Relaxed surfaces of Y2Pt4Ga3 (Cmce)

Miller indices refer to the conventional cell with roughly a = 5.6 Å, b = 15.3 Å, c = 7.6 Å. A slab's termination, or an adsorbate's site, needn't be the most stable one. Unless it was free, the lattice is the bulk crystal's, which may come from another functional.

A (010) slab (6 Ga, 8 Pt and 4 Y atoms), relaxed in RPBE with the first 8 atoms held:
18
Lattice="5.6602 0 0 0 7.6654 0 0 0 22.2912" pbc="T T F"
Y 0 0.697 10.22
Y 2.83 3.135 10.22
Pt 2.83 0.194 11.365
Pt 0 3.638 11.365
Ga 1.415 5.749 12.125
Ga 4.245 5.749 12.125
Ga 1.415 1.916 12.737
Ga 4.245 1.916 12.737
Pt 1.415 1.916 8.018
Pt 4.245 1.916 8.018
Ga 0 3.939 8.544
Ga 2.83 7.559 8.544
Pt 1.415 5.749 9.596
Pt 4.245 5.749 9.596
Pt 2.83 4.031 13.501
Pt 0 7.467 13.501
Y 0 4.311 14.319
Y 2.83 7.187 14.319

A (010) slab (6 Ga, 8 Pt and 4 Y atoms), relaxed in RPBE with the first 8 atoms held:
18
Lattice="5.6602 0 0 0 7.6654 0 0 0 22.2912" pbc="T T F"
Pt 1.415 1.916 6.768
Pt 4.245 1.916 6.768
Ga 0 3.939 7.294
Ga 2.83 7.559 7.294
Pt 1.415 5.749 8.346
Pt 4.245 5.749 8.346
Y 0 0.697 8.97
Y 2.83 3.135 8.97
Pt 2.83 0.225 10.298
Pt 0 3.608 10.298
Ga 1.415 5.749 10.849
Ga 4.245 5.749 10.849
Ga 1.415 1.916 11.741
Ga 4.245 1.916 11.741
Pt 2.83 4.091 12.335
Pt 0 7.407 12.335
Y 0 4.417 13.149
Y 2.83 7.081 13.149

A (010) slab (6 Ga, 8 Pt and 4 Y atoms), relaxed in RPBE with the first 10 atoms held:
18
Lattice="5.6602 0 0 0 7.6654 0 0 0 22.2912" pbc="T T F"
Y 0 4.311 6.722
Y 2.83 7.187 6.722
Pt 2.83 4.031 7.54
Pt 0 7.467 7.54
Ga 1.415 1.916 8.305
Ga 4.245 1.916 8.305
Ga 1.415 5.749 8.916
Ga 4.245 5.749 8.916
Pt 2.83 0.194 9.676
Pt 0 3.638 9.676
Y 0 0.685 11.008
Y 2.83 3.148 11.008
Pt 1.415 5.749 11.465
Pt 4.245 5.749 11.465
Ga 0 3.92 12.516
Ga 2.83 7.578 12.516
Pt 1.415 1.916 13.166
Pt 4.245 1.916 13.166

A (010) slab with H added as an adsorbate (6 Ga, 1 H, 8 Pt and 4 Y atoms), relaxed in RPBE with the first 8 atoms held:
19
Lattice="5.6602 0 0 0 7.6654 0 0 0 22.2912" pbc="T T F"
Pt 1.415 1.916 6.768
Pt 4.245 1.916 6.768
Ga 0 3.939 7.294
Ga 2.83 7.559 7.294
Pt 1.415 5.749 8.346
Pt 4.245 5.749 8.346
Y 0 0.697 8.97
Y 2.83 3.135 8.97
Pt 2.832 0.229 10.286
Pt 5.658 3.604 10.286
Ga 1.415 5.749 10.824
Ga 4.245 5.749 10.868
Ga 1.415 1.916 11.721
Ga 4.245 1.916 11.781
Pt 2.87 4.049 12.226
Pt 5.621 7.449 12.226
Y 0.162 4.525 13.243
Y 2.669 6.974 13.243
H 1.415 5.749 14.626

A (010) slab with H added as an adsorbate (6 Ga, 1 H, 8 Pt and 4 Y atoms), relaxed in RPBE with the first 8 atoms held:
19
Lattice="5.6602 0 0 0 7.6654 0 0 0 22.2912" pbc="T T F"
Pt 1.415 1.916 6.768
Pt 4.245 1.916 6.768
Ga 0 3.939 7.294
Ga 2.83 7.559 7.294
Pt 1.415 5.749 8.346
Pt 4.245 5.749 8.346
Y 0 0.697 8.97
Y 2.83 3.135 8.97
Pt 2.818 0.258 10.28
Pt 0.001 3.641 10.265
Ga 1.413 5.78 10.834
Ga 4.273 5.797 10.846
Ga 1.416 1.936 11.707
Ga 4.266 1.922 11.708
Pt 2.853 4.107 12.284
Pt 5.651 7.464 12.425
Y 0.027 4.388 13.115
Y 2.814 7.069 13.134
H 0.392 6.673 13.93

A (010) slab with H added as an adsorbate (6 Ga, 1 H, 8 Pt and 4 Y atoms), relaxed in RPBE with the first 10 atoms held:
19
Lattice="5.6602 0 0 0 7.6654 0 0 0 22.2912" pbc="T T F"
Y 0 4.311 6.722
Y 2.83 7.187 6.722
Pt 2.83 4.031 7.54
Pt 0 7.467 7.54
Ga 1.415 1.916 8.305
Ga 4.245 1.916 8.305
Ga 1.415 5.749 8.916
Ga 4.245 5.749 8.916
Pt 2.83 0.194 9.676
Pt 0 3.638 9.676
Y 0.01 0.696 11.008
Y 2.842 3.118 11.008
Pt 1.436 5.735 11.445
Pt 4.272 5.731 11.582
Ga 0.05 3.826 12.406
Ga 2.812 7.647 12.396
Pt 1.429 1.903 13.214
Pt 4.255 1.907 13.196
H 4.269 5.862 13.193

A (010) slab with O2H added as an adsorbate (6 Ga, 1 H, 2 O, 8 Pt and 4 Y atoms), relaxed in RPBE with the first 8 atoms held:
21
Lattice="5.6602 0 0 0 7.6654 0 0 0 22.2912" pbc="T T F"
Pt 1.415 1.916 6.768
Pt 4.245 1.916 6.768
Ga 0 3.939 7.294
Ga 2.83 7.559 7.294
Pt 1.415 5.749 8.346
Pt 4.245 5.749 8.346
Y 0 0.697 8.97
Y 2.83 3.135 8.97
Pt 5.651 3.617 10.142
Pt 2.847 0.231 10.189
Ga 1.415 5.756 10.868
Ga 4.216 5.757 10.918
Ga 1.43 1.908 11.616
Ga 4.222 1.917 11.644
Pt 5.637 7.534 12.005
Pt 2.844 3.996 12.122
Y 0.109 4.276 13.315
Y 2.348 6.932 13.846
O 0.912 5.615 14.574
O 3.05 0.429 15.372
H 3.088 0.621 16.315
